Relaxed crystal structures

In(HCO2)2(OH) (I-42d), relaxed in r2SCAN:
{"group": "I-42d", "cell": {"a": 12.429, "c": 6.179}, "sites": [["In", "8d", 0.1451, 0.25, 0.125], ["H", "8d", 0.8793, 0.25, 0.125], ["H", "16e", 0.0598, 0.126, 0.6651], ["C", "16e", 0.0102, 0.6456, 0.4838], ["O", "8d", 0.8011, 0.25, 0.125], ["O", "16e", 0.0033, 0.1885, 0.9484], ["O", "16e", 0.1013, 0.6235, 0.5607]]}

C5H3O4 (P21/c), relaxed in r2SCAN:
{"group": "P2_1/a", "cell": {"a": 4.389, "b": 7.571, "c": 16.162, "beta": 93.26}, "sites": [["C", "4e", 0.1696, 0.0001, 0.0142], ["C", "4e", 0.1694, 0.3333, 0.0141], ["C", "4e", 0.1697, 0.6666, 0.0144], ["H", "4e", 0.1838, 0.0004, 0.0826], ["H", "4e", 0.1836, 0.3326, 0.0824], ["H", "4e", 0.1841, 0.667, 0.0827], ["C", "4e", 0.6982, -0.0006, 0.2526], ["O", "4e", 0.894, 0.1024, 0.2524], ["O", "4e", 0.5022, 0.8964, 0.2524], ["C", "4e", 0.2326, -0.0001, 0.4174], ["O", "4e", 0.4286, 0.1028, 0.4174], ["O", "4e", 0.0366, 0.897, 0.4175]]}

C11H9O10 (P-3), relaxed in r2SCAN:
{"group": "P-3", "cell": {"a": 7.693, "c": 14.159}, "sites": [["C", "6g", 0.4448, 0.8895, 0.0175], ["C", "6g", 0.2244, 0.449, -0.0137], ["H", "6g", 0.4474, 0.8951, 0.0953], ["H", "6g", 0.2186, 0.4373, -0.0911], ["H", "6g", 0.1479, 0.2963, 0.0137], ["C", "1b", 0, 0, 0.5], ["O", "2c", 0, 0, 0.5819], ["C", "3f", 0.5, 0, 0.5], ["O", "6g", 0.3296, 0.9008, 0.4851], ["C", "6g", 0.8227, 0.6676, 0.7287], ["O", "6g", 0.6616, 0.5762, 0.6978], ["O", "6g", 0.9829, 0.7573, 0.7601]]}

C11H9O10 (P-3), relaxed in PBE0:
{"group": "P-3", "cell": {"a": 7.708, "c": 15.912}, "sites": [["C", "6g", 0.4445, 0.8891, 0.0149], ["C", "6g", 0.2249, 0.4499, -0.0131], ["H", "6g", 0.446, 0.8924, 0.0841], ["H", "6g", 0.2195, 0.4386, -0.0819], ["H", "6g", 0.1485, 0.2972, 0.0108], ["C", "1b", 0, 0, 0.5], ["O", "2c", 0, 0, 0.5726], ["C", "3f", 0.5, 0, 0.5], ["O", "6g", 0.3313, 0.9001, 0.4861], ["C", "6g", 0.8249, 0.6679, 0.7219], ["O", "6g", 0.6686, 0.5813, 0.6909], ["O", "6g", 0.9805, 0.7529, 0.7534]]}

C11H6O10 (P21/c), relaxed in r2SCAN:
{"group": "P2_1/c", "cell": {"a": 22.336, "b": 3.785, "c": 7.591, "beta": 93.4}, "sites": [["C", "4e", 0.0256, 0.8645, 0.0045], ["C", "4e", 0.0257, 0.8646, 0.3378], ["C", "4e", 0.0257, 0.8647, 0.6712], ["H", "4e", 0.0681, 0.0116, 0.0119], ["H", "4e", 0.0681, 0.0111, 0.3451], ["H", "4e", 0.0681, 0.0112, 0.6786], ["C", "2b", 0.5, 0, 0], ["O", "4e", 0.5292, 0.1678, 0.1001], ["C", "4e", 0.3549, 0.4835, 0.2021], ["O", "4e", 0.3261, 0.6562, 0.2908], ["O", "4e", 0.3837, 0.3113, 1.1131], ["C", "4e", 0.2099, 0.0122, -0.0513], ["O", "4e", 0.2379, 0.1859, 0.0491], ["O", "4e", 0.1816, 0.8392, 0.8488]]}

C11H9O10 (R3), relaxed in r2SCAN:
{"group": "R3", "cell": {"a": 7.705, "c": 42.06}, "sites": [["C", "9b", 0.5556, 0.1108, 0.0066], ["C", "9b", 0.4448, 0.889, -0.0048], ["C", "9b", 0.7752, 0.5508, -0.004], ["C", "9b", 0.2243, 0.4491, 0.0058], ["H", "9b", 0.5539, 0.1068, 0.0328], ["H", "9b", 0.4463, 0.892, -0.031], ["H", "9b", 0.7812, 0.563, -0.03], ["H", "9b", 0.2185, 0.4375, 0.0319], ["H", "9b", 0.8516, 0.7035, 0.0051], ["H", "9b", 0.1481, 0.2969, -0.0035], ["C", "9b", 0.8275, 0.6678, 0.0915], ["O", "9b", 0.6584, 0.5673, 0.0973], ["O", "9b", 0.996, 0.7679, 0.0855], ["C", "9b", 0.5069, 0.0004, 0.1643], ["O", "9b", 0.6742, 0.0941, 0.1571], ["O", "9b", 0.3395, 0.9057, 0.1715], ["C", "9b", 0.1618, 0.3317, 0.2371], ["O", "9b", 0.3337, 0.4352, 0.2345], ["O", "9b", -0.0098, 0.228, 0.2399], ["C", "3a", 0, 0, 0.9104], ["O", "3a", 0, 0, 0.8828], ["O", "3a", 0, 0, 0.938]]}

C11H9O10 (R-3), relaxed in r2SCAN:
{"group": "R-3", "cell": {"a": 7.692, "c": 45.324}, "sites": [["C", "18f", 0.4445, 0.8891, 0.0053], ["C", "18f", 0.2247, 0.4492, -0.0047], ["H", "18f", 0.4458, 0.8915, 0.0295], ["H", "18f", 0.219, 0.4381, -0.0289], ["H", "18f", 0.1483, 0.2963, 0.0038], ["C", "3b", 0, 0, 0.5], ["O", "6c", 0, 0, 0.5256], ["C", "9d", 0.5, 0, 0.5], ["O", "18f", 0.6705, 0.0992, 0.4954], ["C", "18f", 0.1709, 0.3326, 0.5712], ["O", "18f", 0.3329, 0.4236, 0.5619], ["O", "18f", 0.0097, 0.2432, 0.5807]]}
